Relaxed structures: AuNi on amorphous SiO2

The learned potential PET-MAD made the oxide and the electrode by melting and quenching. DFT then relaxed the atoms toward forces of 0.1 eV/Å.

A periodic stack of oxide and electrode (Au44Ni43O68Si34), relaxed in r2SCAN:
189
Lattice="10.5 0 0 0 10.5 0 0 0 26.4389" pbc="T T T"
Si 5.344 1.337 0.028
Si 2.201 7.549 0.119
O 1.729 5.997 0.235
O 6.476 7.949 0.168
Si 5.005 8.689 0.324
O 8.949 9.1 0.346
O 3.929 2.02 0.352
O 8.256 3.439 0.527
Si 7.857 8.153 1.044
Si 2.719 2.826 1.051
O 6.427 1.627 1.183
O 1.8 8.516 1.362
O 8.671 6.819 1.56
Si 7.775 2.357 1.704
O 1.724 1.862 1.874
O 4.648 8.825 1.885
O 8.88 1.21 2.081
O 3.336 3.917 2.093
O 7.315 8.858 2.383
Si 1.539 9.115 2.872
O 10.464 9.623 2.861
Si 5.806 8.995 2.961
O 7.38 3.048 3.131
Si 8.963 6.455 3.111
Si 9.543 0.4 3.355
Si 1.696 1.476 3.449
O 2.321 10.451 3.43
O 10.14 5.368 3.59
O 5.796 10.455 3.624
Si 3.481 3.889 3.717
O 7.574 5.986 3.808
O 2.121 7.903 3.801
O 0.169 1.399 4.01
O 5.53 7.795 3.971
O 4.98 3.483 4.136
O 2.512 2.656 4.234
O 9.607 7.569 4.177
O 3.158 5.385 4.283
O 8.367 0.017 4.441
Si 6.492 3.068 4.503
Si 6.79 0.121 4.906
Si 2.67 6.824 4.889
Si 10.287 6.292 5.003
O 6.542 1.661 5.342
Si 7.545 5.694 5.422
O 7.074 4.158 5.552
Si 5.493 7.886 5.577
O 1.247 6.45 5.667
O 3.88 7.496 5.811
O 6.218 9.381 5.88
O 9.08 5.832 6.024
O 6.483 6.713 6.122
Au 2.463 3.179 7.863
Au 10.309 2.673 8.038
Au 5.225 3.121 8.014
Au 7.915 3.801 8.613
Au 6.896 1.086 8.775
Au 3.932 5.449 8.793
Au 3.29 8.321 8.804
Au 5.971 8.91 8.803
Au 1.167 5.565 8.892
Au 4.047 0.683 9
Au 0.479 8.206 9.011
Au 9.515 0.252 9.242
Ni 9.157 6.058 9.207
Ni 8.447 8.372 9.217
Au 6.61 6.276 9.291
Au 1.49 1.416 9.903
Ni 3.665 3.111 10.104
Ni 6.008 4.02 10.359
Au 10.377 3.715 10.602
Ni 8.101 2.27 10.758
Au 4.264 6.923 11.036
Ni 4.669 9.599 10.963
Ni 10.398 6.555 11.141
Au 2.061 9.468 11.087
Au 7.32 9.976 11.106
Ni 5.747 1.676 11.18
Ni 7.958 7.306 11.222
Ni 8.315 4.967 11.323
Au 2.206 5.04 11.502
Au 9.918 9.127 11.56
Ni 10.012 1.171 11.717
Au 3.359 1.354 11.988
Ni 4.469 3.864 12.139
Ni 6.254 5.762 12.171
Ni 6.877 3.462 12.45
Ni 6.073 8.186 12.426
Ni 9.118 3.107 12.812
Ni 7.569 1.197 12.929
Au 1.226 2.798 12.976
Ni 10.366 5.135 12.992
Ni 5.418 10.417 13.068
Ni 1.457 6.889 13.202
Au 3.571 8.513 13.181
Ni 3.721 5.841 13.431
Au 9.114 7.359 13.462
Ni 5.33 2.141 13.611
Au 1.054 9.371 13.918
Ni 8.021 5.111 14.019
Ni 5.592 4.41 14.128
Ni 3.442 3.303 14.295
Au 7.441 9.451 14.309
Au 9.861 1.038 14.396
Au 5.951 6.876 14.541
Au 3.228 0.579 14.614
Ni 1.854 4.865 14.76
Ni 10.091 3.78 14.856
Au 7.585 2.744 15.018
Ni 4.969 9.088 15.201
Ni 2.825 7.285 15.308
Ni 5.828 0.794 15.402
Ni 1.478 2.452 15.534
Au 0.179 6.513 15.547
Ni 4.1 5.28 15.758
Au 9.63 9.093 15.848
Ni 8.093 6.869 15.921
Ni 5.076 3.039 16.047
Ni 6.502 4.987 16.195
Ni 1.285 0.203 16.339
Ni 7.912 0.516 16.514
Ni 8.787 4.663 16.528
Ni 9.599 2.285 16.681
Ni 3.24 9.259 16.704
Ni 2.929 3.677 16.928
Ni 0.661 4.336 16.943
Au 3.659 1.255 17.306
Au 5.069 7.287 17.26
Au 2.47 6.127 17.648
Au 5.73 9.977 17.58
Au 6.971 2.778 17.771
Au 1.112 8.492 17.757
Ni 4.904 4.682 17.99
Au 7.947 8.472 17.978
Au 9.85 0.13 18.183
Au 1.204 2.157 18.174
Au 10.049 6.322 18.311
Au 7.318 5.792 18.417
Au 9.412 3.667 18.856
O 4.567 4.616 20.325
O 3.232 9.769 20.252
O 3.259 2.12 20.409
O 7.8 0.491 20.532
O 4.93 7.385 20.536
O 9.897 9.18 20.72
O 5.75 2.343 20.936
Si 4.445 8.903 20.954
O 5.545 10.116 21.006
Si 2.88 0.674 21.051
Si 4.343 3.146 21.074
O 1.275 0.653 21.242
Si 6.444 0.945 21.319
Si 4.855 5.936 21.319
Si 8.54 9.836 21.401
Si 0.315 10.011 21.829
O 7.475 8.787 22.039
O 6.149 5.458 22.252
O 3.57 5.984 22.324
O 9.469 0.127 22.534
O 3.668 0.676 22.504
O 3.912 8.622 22.469
O 3.823 3.468 22.592
O 6.977 1.181 22.844
O 1.116 9.079 22.861
Si 3.516 4.825 23.469
Si 4.061 9.895 23.452
Si 6.887 8.673 23.569
Si 6.233 5.67 23.916
O 6.227 7.276 23.945
O 5.644 9.728 23.881
Si 7.347 1.676 24.334
O 8.363 2.937 24.321
O 2.1 4.884 24.25
O 8.273 8.801 24.382
Si 1.374 9.336 24.44
O 4.812 5.06 24.458
O 2.886 9.955 24.586
O 7.47 5.182 24.88
O 0.116 10.175 25.04
O 5.928 1.967 25.083
O 1.374 7.948 25.225
O 8.133 0.645 25.305
Si 9.053 9.834 25.35
Si 8.577 4.081 25.461
O 10.117 4.681 25.45
Si 1.254 4.794 25.66
O 3.795 7.77 26.192
O 1.785 3.447 26.346
O 5.118 10.238 26.304

A periodic stack of oxide and electrode (Au44Ni43O68Si34), relaxed in r2SCAN:
189
Lattice="10.5 0 0 0 10.5 0 0 0 27.2335" pbc="T T T"
O 1.616 6.192 0.024
O 3.847 0.318 0.192
O 2.847 3.889 0.714
O 5.473 8.86 0.963
Si 6.862 8.06 1.109
O 10.228 7.865 1.156
Si 0.711 6.589 1.325
O 8.011 9.143 1.429
Si 4.44 10.006 1.433
O 10.371 5.215 1.565
O 1.843 1.654 1.995
O 10.218 10.414 2.015
Si 2.598 3.11 2.133
Si 9.476 8.977 2.088
O 3.176 9.199 2.052
O 6.711 6.931 2.296
O 5.167 0.623 2.364
O 10.035 2.631 2.493
O 1.636 7.055 2.585
Si 0.398 1.237 2.663
Si 0.035 4.159 2.79
O 3.98 2.869 2.925
O 4.15 6.873 2.978
Si 2.911 7.932 3.024
O 1.637 4.03 3.064
Si 5.632 7.268 3.455
Si 4.733 1.594 3.578
O 9.237 8.433 3.605
O 5.738 8.909 3.739
O 9.8 4.921 3.976
O 0.631 0.793 4.217
O 5.971 2.233 4.433
O 2.78 8.613 4.491
O 3.801 0.711 4.559
O 8.676 2.238 4.782
O 7.429 4.529 5.032
O 5.893 6.961 5.054
Si 7.221 2.905 5.154
Si 8.993 8.334 5.214
Si 8.95 5.146 5.315
Si 5.999 8.605 5.348
Si 3.357 9.872 5.36
O 9.017 6.744 5.645
Si 0.518 0.178 5.714
O 7.539 8.942 5.722
O 10.13 9.315 5.841
O 4.741 9.32 6.11
O 2.043 10.343 6.219
Si 9.225 2.52 6.344
O 9.657 4.108 6.399
O 10.321 1.368 6.63
O 7.564 2.539 6.784
Au 5.925 5.598 8.362
Ni 6.876 3.205 8.498
Au 4.056 3.534 8.639
Au 2.408 1.135 8.799
Au 5.288 1.172 8.759
Au 1.873 8.275 8.873
Au 4.389 9.202 9.148
Ni 1.497 3.511 9.216
Au 7.28 9.58 9.351
Au 9.814 0.684 9.513
Au 9.352 3.401 9.5
Au 0.534 5.892 9.469
Au 3.329 6.044 9.472
Au 8.31 6.039 9.803
Au 9.814 8.472 9.977
Au 7.292 1.564 10.545
Au 5.935 7.377 10.461
Ni 1.495 9.982 10.607
Au 6.19 4.186 10.75
Ni 1.17 1.816 11.023
Au 3.642 0.823 11.243
Au 3.102 3.669 11.301
Ni 3.426 8.191 11.282
Ni 0.522 4.089 11.369
Ni 5.768 9.885 11.582
Ni 1.866 6.139 11.827
Ni 4.309 5.909 11.936
Ni 10.067 6.697 11.868
Ni 9.968 10.26 11.944
Ni 9.448 2.166 11.963
Ni 8.769 4.615 12.083
Au 7.934 8.417 12.274
Ni 1.265 8.466 12.334
Ni 6.743 5.999 12.553
Ni 7.228 2.912 12.719
Ni 7.788 0.51 12.808
Ni 5.301 7.904 12.93
Ni 1.535 0.355 12.966
Ni 5.422 1.393 12.972
Ni 5.075 3.849 13.057
Ni 3.699 9.743 13.206
Ni 0.938 2.64 13.286
Ni 3.209 2.238 13.475
Ni 0.255 4.88 13.489
Ni 3.058 7.341 13.482
Ni 2.774 4.784 13.613
Ni 8.917 6.372 13.842
Ni 9.957 8.824 13.833
Ni 6.058 9.865 14.02
Ni 9.875 0.87 14.054
Ni 9.207 3.202 14.081
Ni 0.797 6.918 14.152
Ni 4.872 5.963 14.275
Au 7.109 4.648 14.633
Ni 8.217 9.835 14.878
Au 7.046 7.576 15.022
Au 1.786 9.173 15.019
Au 7.081 1.703 15.074
Au 4.14 0.769 15.317
Ni 1.546 1.236 15.273
Au 4.401 3.614 15.52
Au 4.412 8.415 15.503
Au 1.42 3.815 15.65
Ni 9.573 4.978 15.689
Au 2.669 6.289 15.823
Ni 9.59 7.571 15.815
Ni 10.149 10.043 16.071
Au 9.824 2.157 16.397
Au 6.42 9.933 16.735
Au 5.537 6.026 16.76
Au 7.628 3.653 17.069
Ni 5.498 1.796 17.285
Au 0.562 5.936 17.608
Au 8.329 6.187 17.737
Au 2.977 2.682 17.765
Au 1.033 0.489 17.972
Au 3.675 0.03 18.058
Ni 5.212 3.943 18.139
Au 2.208 8.198 18.211
Au 10.049 8.499 18.223
Au 8.646 0.422 18.258
Au 3.211 5.51 18.433
Au 4.832 8.101 18.69
Au 7.442 8.44 18.98
Ni 6.006 0.111 19.133
Ni 6.111 5.884 19.151
Au 6.973 2.432 19.302
O 0.451 3.14 20.047
O 2.756 2.051 20.887
O 5.213 0.747 21.058
Si 1.153 2.069 21.11
O 6.353 5.565 21.076
O 0.593 0.551 21.229
Si 10.476 4.098 21.314
O 8.85 4.177 21.319
O 0.308 8.271 21.277
Si 4.193 2.002 21.566
O 0.512 5.611 21.614
O 4.923 3.423 21.661
Si 7.828 5.314 21.841
O 8.657 6.688 21.925
Si 10.267 6.97 22.098
Si 0.466 9.691 22.096
Si 5.541 4.748 22.317
O 0.702 3.055 22.37
Si 5.165 0.109 22.594
O 4.438 9.179 22.736
O 1.8 9.543 23.016
O 9.596 9.702 23.005
O 4.109 1.307 23.052
O 6.986 4.666 23.117
O 4.411 5.446 23.2
O 6.543 0.232 23.417
O 10.414 7.365 23.699
Si 3.137 9.002 23.73
O 3.037 7.444 24.149
Si 9.465 8.603 24.224
O 0.159 1.55 24.498
O 8.025 7.9 24.481
Si 4.099 6.29 24.56
Si 6.629 0.399 25.048
O 5.504 6.988 24.988
O 3.455 9.863 25.049
O 8.098 0.977 25.449
O 5.333 1.262 25.525
Si 6.758 7.873 25.495
O 9.883 9.547 25.5
Si 9.709 0.687 25.558
O 2.626 1.764 25.674
Si 1.071 2.209 25.732
O 3.453 5.297 25.678
O 6.376 9.434 25.675
Si 3.823 0.701 25.879
O 1.174 3.826 25.95
Si 2.273 4.798 26.705
O 0.049 1.407 26.806
O 7.177 7.302 26.949

A periodic stack of oxide and electrode (Au44Ni43O68Si34), relaxed in r2SCAN:
189
Lattice="10.5 0 0 0 10.5 0 0 0 27.7369" pbc="T T T"
Si 2.419 5.844 0.137
O 0.082 2.558 0.413
O 0.84 5.985 0.536
Si 1.081 10.041 0.484
Si 10.306 7.246 0.591
O 0.63 8.578 0.948
O 5.758 8.952 1.202
O 3.25 5.043 1.293
Si 3.395 3.416 1.43
O 9.132 7.146 1.688
O 1.062 0.541 1.752
Si 0.653 2.114 1.879
O 2.013 2.943 2.132
O 4.619 2.819 2.282
O 6.481 0.845 2.365
Si 6.255 9.714 2.533
O 10.024 2.37 3.019
O 7.658 8.998 3.016
Si 8.754 7.782 3.129
Si 5.752 2.083 3.171
O 4.936 9.545 3.48
O 6.644 3.316 3.742
O 10.171 8.156 3.878
O 8.13 6.555 3.968
O 2.709 0.743 4.203
Si 4.183 0.059 4.505
O 5.181 1.349 4.512
O 9.853 4.513 4.545
Si 9.822 2.88 4.566
O 4.059 5.458 4.988
Si 8.874 5.692 5.119
O 1.662 6.517 5.055
Si 0.44 7.602 5.22
O 0.591 2.216 5.32
O 8.392 2.524 5.339
Si 7.045 3.527 5.317
Si 2.085 1.608 5.475
O 3.099 2.868 5.674
O 7.645 4.942 5.848
O 3.974 9.709 5.848
O 1.09 8.89 5.938
Si 4.077 4.11 5.97
Si 3 6.312 5.981
O 9.768 6.738 5.996
O 5.605 3.524 6.15
Si 2.55 9.329 6.628
O 2.08 0.532 6.684
O 3.137 7.686 6.822
O 3.206 5.034 7.086
Au 9.577 9.648 8.698
Au 6.918 2.96 8.853
Au 1.869 10.084 8.961
Au 7.007 0.191 9.061
Au 6.401 5.761 9.267
Au 3.006 2.123 9.495
Au 2.648 4.943 9.471
Au 1.304 7.468 9.533
Au 8.925 4.728 9.584
Au 4.462 10.065 9.642
Au 4.183 7.293 9.657
Au 9.298 1.669 9.869
Ni 0.691 3.385 9.86
Ni 6.545 8.288 10.304
Au 9.043 7.463 10.382
Ni 5.486 1.817 10.626
Ni 0.252 9.691 10.915
Ni 0.42 5.551 10.977
Ni 8.316 9.957 11.102
Ni 1.15 1.472 11.162
Ni 6.615 3.885 11.183
Ni 3.977 3.612 11.303
Ni 2.702 8.912 11.3
Ni 2.748 6.279 11.643
Ni 7.059 6.244 11.653
Ni 6.064 10.277 11.717
Au 9.555 3.529 11.987
Ni 1.724 3.89 11.954
Ni 0.776 7.598 12.081
Au 3.555 0.978 12.169
Ni 7.474 1.832 12.3
Ni 9.748 0.864 12.416
Au 4.866 8.004 12.389
Ni 7.353 8.406 12.643
Au 4.998 5.284 12.809
Ni 9.564 8.982 12.879
Ni 5.423 2.766 12.97
Au 9.225 6.278 13.061
Au 1.368 10.049 13.203
Ni 7.441 4.237 13.372
Ni 0.975 2.134 13.519
Ni 2.53 7.672 13.585
Ni 3.163 3.082 13.665
Ni 5.555 0.589 13.821
Ni 2.679 5.376 13.798
Au 8.008 0.058 14.146
Ni 6.843 6.513 14.087
Ni 3.757 9.645 14.073
Ni 9.221 2.36 14.207
Au 0.401 4.507 14.348
Ni 0.331 7.871 14.49
Ni 6.928 2.342 14.767
Ni 8.518 8.125 14.849
Au 6.002 8.808 15.044
Ni 10.29 10.197 15.364
Au 2.135 0.961 15.473
Au 5.668 4.606 15.536
Au 4.125 6.92 15.492
Ni 2.109 8.908 15.639
Au 4.554 2.101 15.674
Au 8.457 4.249 15.818
Ni 1.637 6.499 15.857
Au 2.818 4.169 16.044
Ni 9.717 6.454 15.998
Ni 0.226 2.453 16.071
Ni 8.556 1.445 16.315
Ni 6.397 0.489 16.358
Ni 4.126 10.081 16.421
Au 7.128 6.742 16.641
Ni 0.449 4.654 16.917
Ni 6.713 2.806 17.227
Au 8.249 9.363 17.16
Au 0.296 8.339 17.438
Au 3.016 8.192 17.956
Au 10.274 0.569 18.056
Au 2.417 0.293 18.343
Au 9.312 3.128 18.268
Au 5.65 9.132 18.316
Au 1.788 2.92 18.387
Au 4.528 3.87 18.403
Ni 7.578 1.026 18.544
Au 4.96 1.234 18.477
Au 2.208 5.69 18.549
Au 9.791 5.943 18.688
Au 7.175 4.81 18.794
Au 4.983 6.494 18.778
Au 7.654 7.524 19.275
O 7.511 1.613 20.499
O 9.98 0.185 21.174
O 9.795 2.856 21.156
Si 8.992 1.462 21.323
O 10.465 7.924 21.451
O 0.512 5.247 21.739
O 5.54 0.424 21.829
Si 6.647 1.601 21.968
Si 10.169 9.374 22.152
Si 10.302 3.881 22.295
Si 0.523 6.729 22.429
O 8.111 1.39 22.713
O 8.708 9.231 22.807
O 5.931 2.75 22.894
O 1.993 7.219 22.932
O 3.622 9.313 22.983
O 0.814 3.026 23.238
O 0.936 9.598 23.172
Si 4.901 10.262 23.196
O 9.051 4.338 23.252
Si 2.247 8.691 23.596
O 10.064 6.654 23.75
O 6.19 9.497 23.801
O 4.449 1.006 24.147
Si 7.78 9.373 24.104
Si 5.335 2.36 24.389
Si 9.473 5.326 24.489
Si 0.727 3.109 24.859
O 7.93 8.012 24.897
O 8.295 0.089 25.023
O 4.51 3.538 25.118
O 0.224 4.61 25.239
O 2.383 8.567 25.206
O 6.497 1.962 25.425
O 10.159 2.1 25.488
O 2.133 2.705 25.493
O 8.277 5.616 25.538
Si 7.414 0.857 26.139
Si 3.298 3.55 26.203
Si 8.145 7.113 26.184
O 4.691 8.737 26.446
O 2.74 5.037 26.493
Si 3.107 8.636 26.661
O 9.564 7.402 26.899
O 6.673 10.191 26.934
Si 9.926 1.615 27.006
O 0.022 0.118 27.144
O 8.334 1.616 27.215
O 6.901 7.447 27.158
Si 6.012 8.802 27.366
O 2.529 9.901 27.498
O 3.628 2.866 27.639
O 2.922 7.335 27.591

A periodic stack of oxide and electrode (Au44Ni43O68Si34), relaxed in r2SCAN:
189
Lattice="10.5 0 0 0 10.5 0 0 0 26.6909" pbc="T T T"
Si 7.858 4.489 0.23
O 6.589 5.494 0.225
Si 5.058 5.937 0.533
O 0.648 3.317 0.676
O 9.216 5.214 0.72
O 3.202 2.546 0.756
O 9.262 10.124 1.095
O 7.629 3.226 1.226
O 1.213 5.838 1.256
Si 0.087 4.675 1.375
O 4.907 7.324 1.369
Si 3.884 8.578 1.37
O 4.414 4.788 1.463
Si 4.033 3.297 1.91
O 2.433 8.108 1.897
O 10.277 7.889 2.03
O 5.363 2.422 2.162
Si 1.202 7.139 2.228
O 4.44 9.734 2.343
Si 9.654 9.317 2.44
Si 6.875 2.806 2.593
O 10.316 4.471 2.969
O 3.047 3.429 3.182
O 8.283 9.264 3.299
O 7.674 1.624 3.405
O 0.302 9.986 3.368
O 6.755 4.05 3.642
O 7.603 6.737 3.705
O 1.238 6.569 3.758
O 0.916 1.9 3.894
Si 4.754 9.878 3.903
Si 7.402 8.289 4.214
O 5.145 0.894 4.302
Si 0.395 5.274 4.269
O 5.891 8.817 4.321
Si 2.073 2.94 4.357
Si 0.407 0.527 4.595
O 3.395 9.723 4.784
Si 8.118 1.482 4.99
O 1.383 4.241 5.037
O 9.453 0.674 5.236
O 9.676 5.742 5.221
Si 8.187 6.355 5.215
Si 6.9 3.894 5.255
O 2.956 2.057 5.376
O 8.242 3.011 5.522
O 8.041 7.919 5.706
Si 2.954 0.464 5.758
Si 5.498 1.378 5.827
O 5.615 3.012 5.766
O 1.369 0.126 5.863
O 6.998 0.764 5.948
O 7.133 5.337 5.92
O 4.311 0.636 6.762
Ni 3.279 6.271 7.912
Au 3.99 3.863 8.05
Au 1.209 4.693 8.062
Au 6.453 2.757 8.547
Au 9.455 3.17 8.591
Ni 4.021 1.407 8.67
Au 5.78 6.176 8.844
Au 8.326 0.573 8.997
Au 1.215 7.238 9.184
Au 1.026 0.532 9.367
Ni 9.712 5.633 9.411
Au 6.352 9.007 9.443
Ni 2.098 2.88 9.639
Ni 7.604 4.659 9.798
Au 3.859 7.837 9.803
Au 9.75 9.008 9.945
Ni 3.115 5.196 9.956
Ni 5.899 0.893 10.124
Ni 5.294 4.192 10.46
Ni 7.94 2.471 10.614
Au 7.959 7.073 10.588
Au 3.611 10.333 10.682
Ni 4.048 2.364 10.798
Ni 10.373 2.372 10.814
Ni 0.881 4.669 10.754
Ni 1.503 8.929 11.235
Ni 10.359 6.838 11.497
Ni 1.999 1.564 11.599
Ni 2.176 6.564 11.589
Ni 4.455 6.044 11.739
Au 7.661 10.337 11.752
Au 9.154 4.503 11.919
Ni 6.649 5.301 11.928
Ni 5.945 7.929 11.896
Ni 2.769 4.09 12.055
Au 6.133 2.312 12.322
Ni 3.601 8.237 12.365
Au 10.472 0.255 12.463
Ni 9.27 8.528 12.657
Ni 8.71 2.112 12.786
Au 5.105 10.332 13.111
Ni 0.941 5.486 13.22
Ni 2.448 10.257 13.207
Ni 3.541 2.009 13.251
Au 0.667 2.975 13.261
Ni 4.804 4.249 13.274
Ni 8.196 6.455 13.27
Au 1.165 8.009 13.672
Ni 3.266 6.148 13.806
Ni 5.7 6.488 13.852
Au 7.088 8.602 14.104
Au 7.312 4.096 14.166
Ni 7.447 0.671 14.277
Ni 1.2 1.048 14.842
Au 2.714 3.883 14.842
Au 3.808 8.467 14.838
Ni 9.706 9.98 14.788
Ni 9.409 7.601 14.876
Au 9.74 4.98 15.017
Au 5.402 2.272 15.071
Ni 3.489 0.558 15.229
Au 9.343 2.102 15.229
Ni 5.267 5.002 15.589
Ni 7.477 6.24 15.748
Ni 1.58 9.457 15.812
Ni 5.768 10.186 15.754
Ni 5.66 7.579 16.305
Au 0.76 6.859 16.375
Au 3.351 6.33 16.587
Au 8.072 8.986 16.581
Ni 7.55 1.009 16.795
Au 6.95 3.553 17.081
Au 0.992 4.082 17.116
Ni 3.844 9.606 17.083
Au 2.12 1.355 17.304
Au 3.641 3.696 17.449
Au 10.226 10.484 17.418
Au 5.062 1.472 17.691
Au 9.046 5.265 17.802
Ni 5.404 5.429 17.948
Au 9.392 2.51 17.962
Au 1.824 8.582 18.314
Au 7.146 7.142 18.468
Au 9.751 7.858 18.514
Au 6.25 9.731 18.451
Au 4.392 7.692 18.803
Au 3.595 10.397 19.45
O 5.312 4.669 19.798
O 2.97 2.773 20.718
O 0.186 3.793 20.814
O 7.841 3.82 20.772
Si 4.058 4.049 20.765
O 2.769 5.08 20.959
Si 6.438 4.597 21.059
O 9.331 1.597 21.225
Si 1.754 3.795 21.291
O 0.259 9.677 21.267
Si 9.241 3.216 21.394
O 6.728 6.077 21.644
O 8.94 7.523 21.636
O 5.239 3.844 21.932
Si 10.081 0.462 22.086
Si 9.947 8.623 22.251
Si 7.736 6.936 22.573
O 1.658 3.57 22.892
O 9.132 9.914 22.94
O 9.077 3.513 22.974
O 0.6 1.156 23.137
O 7.11 8.224 23.315
O 0.331 7.846 23.365
O 2.58 5.8 23.681
O 8.316 5.953 23.707
Si 1.617 4.585 24.13
Si 9.041 4.592 24.171
O 3.735 8.065 24.203
O 5.427 10.078 24.388
O 0.082 4.941 24.518
Si 6.76 9.105 24.622
Si 0.865 0.714 24.677
O 1.519 9.742 24.687
Si 3.1 6.741 24.868
Si 0.769 8.316 24.862
Si 4.573 8.972 25.24
O 8.197 3.986 25.409
O 9.991 0.712 25.521
O 1.834 1.67 25.488
O 2.311 4.111 25.499
O 7.805 9.92 25.498
O 1.731 7.257 25.595
O 5.938 8.121 25.646
O 9.976 8.55 25.796
O 4.149 6.071 25.886
Si 9.247 9.949 26.183
Si 1.967 2.903 26.499
O 3.751 9.27 26.593

A periodic stack of oxide and electrode (Au44Ni43O68Si34), relaxed in r2SCAN:
189
Lattice="10.5 0 0 0 10.5 0 0 0 27.3255" pbc="T T T"
Si 0.873 6.352 0.048
O 1.551 2.006 0.204
Si 0.671 3.392 0.326
O 4.736 8.239 0.531
O 1.24 4.869 0.607
O 7.213 10.094 0.587
O 0.979 9.952 0.819
O 0.365 7.364 1.205
Si 5.731 5.324 1.358
O 10.084 3.206 1.501
O 7.023 6.371 1.534
O 4.257 5.962 1.597
Si 4.043 7.575 1.823
Si 1.049 8.694 1.864
O 2.581 8.192 2.082
Si 7.525 10.419 2.131
O 9.111 0.204 2.28
O 6.629 1.248 2.476
O 6.267 4.46 2.675
Si 7.457 5.607 2.948
Si 9.829 3.644 3.037
O 7.188 9.107 3.049
O 8.947 5.024 3.084
O 4.876 7.922 3.144
O 0.329 9.135 3.254
Si 10.056 0.062 3.612
O 9.085 2.422 3.708
O 0.83 1.054 3.921
Si 6.117 1.738 3.938
O 0.731 3.737 3.898
Si 6.283 8.071 3.897
O 4.557 2.216 4.084
O 7.118 6.684 4.116
O 6.147 0.308 4.712
O 9.03 0.248 4.891
Si 0.885 2.402 4.861
O 7.124 2.593 4.856
Si 8.62 1.854 5.286
O 5.745 8.47 5.416
Si 3.843 1.768 5.497
O 3.778 0.109 5.616
O 2.352 2.396 5.6
Si 5.286 9.989 5.767
O 10.117 2.409 5.935
O 4.934 2.211 6.668
O 7.815 1.589 6.876
Au 9.774 7.883 7.214
O 5.848 10.376 7.245
Si 6.225 1.493 7.488
Au 9.806 5.127 7.493
Au 2.001 7.42 7.646
Au 7.058 8.127 7.711
Au 1.839 4.617 8.289
Au 4.443 8.006 8.599
Au 0.731 9.82 8.583
Ni 8.444 1.552 8.719
Au 0.5 2.159 8.86
Au 7.708 4.016 8.974
Ni 8.335 6.519 9.042
Au 4.266 3.671 9.102
Ni 8.91 8.954 9.407
Ni 0.29 7.041 9.461
Ni 6.152 2.065 9.617
Au 5.867 5.928 9.669
Ni 2.408 8.308 10.15
Au 4.839 10.355 10.136
Au 10.278 4.588 10.254
Ni 6.852 8.248 10.319
Ni 7.395 0.181 10.377
Ni 9.755 0.514 10.486
Au 2.14 0.524 10.624
Ni 2.129 3.299 10.641
Au 3.003 5.762 10.553
Ni 8.231 2.449 10.966
Ni 0.275 8.871 11.002
Ni 4.126 2.2 11.214
Au 8.995 6.796 11.398
Au 4.625 7.784 11.53
Ni 0.05 2.403 11.618
Au 6.096 3.98 11.605
Ni 1.042 6.685 11.839
Ni 8.564 9.245 11.784
Ni 6.165 1.452 12.046
Ni 6.307 9.689 12.378
Ni 3.577 4.189 12.548
Ni 4.14 0.202 12.613
Ni 1.174 4.385 12.642
Ni 8.365 0.89 12.694
Au 8.977 4.383 12.685
Ni 6.993 7.559 12.715
Au 2.279 8.795 12.708
Au 0.222 0.138 13.009
Au 2.209 2.042 13.061
Ni 10.134 8.218 13.229
Au 5.381 5.837 13.508
Ni 2.815 6.263 13.671
Ni 4.638 2.396 13.859
Ni 4.52 8.591 13.949
Ni 10.203 2.519 13.975
Au 7.179 2.779 13.978
Ni 8.082 9.236 14.089
Au 0.339 6.107 14.355
Au 8.089 6.301 14.634
Ni 3.393 0.136 14.79
Au 5.981 0.263 14.764
Ni 3.755 4.396 15.023
Ni 1.224 3.906 15.123
Ni 6.376 8.016 15.157
Au 8.748 0.896 15.34
Ni 8.966 4.028 15.391
Au 2.26 8.349 15.448
Ni 2.769 2.255 15.469
Ni 6.183 4.494 15.512
Ni 4.389 6.798 15.622
Au 0.989 0.377 15.714
Au 9.901 8.439 15.731
Ni 2.244 5.877 16.228
Ni 4.886 2.696 16.42
Ni 4.576 9.206 16.363
Ni 7.525 9.464 16.596
Au 10.316 2.611 17.109
Au 7.426 2.695 17.086
Au 10.273 5.49 17.098
Au 7.559 5.404 17.485
Au 3.096 0.917 17.56
Au 2.395 3.623 17.558
Au 4.706 5.119 17.594
Au 5.871 0.59 17.733
Ni 3.422 7.398 17.685
Au 6.051 7.671 17.827
Au 9.613 10.496 17.886
Au 1.077 8.397 18.069
Au 8.817 7.81 18.204
Ni 1.802 5.926 18.526
Au 4.07 9.374 18.98
O 8.923 4.593 20.037
O 0.901 5.849 20.342
O 0.867 3.141 20.386
Si 10.47 4.471 20.63
O 2.062 0.722 21.321
O 2.112 8.356 21.416
Si 1.162 2.081 21.615
Si 8.348 4.896 21.589
Si 1.552 6.802 21.603
O 9.199 8.929 21.671
O 10.169 1.36 21.796
O 8.216 6.496 21.796
O 7.02 4.147 22.103
O 2.676 5.736 22.102
O 9.841 4.437 22.177
Si 1.968 9.824 22.205
Si 9.646 10.382 22.336
O 0.267 6.964 22.538
Si 9.245 7.524 22.527
O 1.945 3.112 22.698
O 4.459 3.901 22.945
O 8.247 0.198 23.048
O 0.54 9.866 23.014
Si 2.914 4.423 23.074
Si 6.025 3.618 23.304
O 3.015 10.029 23.414
O 6.355 2.031 23.526
Si 7.646 1.236 24.111
O 8.854 7.543 24.09
O 8.855 2.276 24.44
O 2.657 5.16 24.534
O 2.157 7.932 24.559
O 6.38 4.375 24.671
Si 2.564 9.505 24.894
Si 2.866 6.619 25.253
O 4.443 6.96 25.437
O 7.376 0.413 25.467
O 1.48 10.461 25.647
Si 8.927 7.15 25.667
O 6.347 8.624 25.847
O 3.874 9.522 25.819
Si 9.229 2.514 25.996
O 7.828 6.008 26.027
Si 7.032 4.601 26.131
O 10.326 6.478 26.143
O 10.468 3.525 26.183
Si 4.849 8.312 26.261
O 8.788 8.614 26.386
Si 7.492 9.601 26.425
O 7.929 3.311 26.588
O 9.789 1.099 26.662
O 2.318 6.741 26.769
Si 0.836 0.602 27.016
O 5.826 4.669 27.219
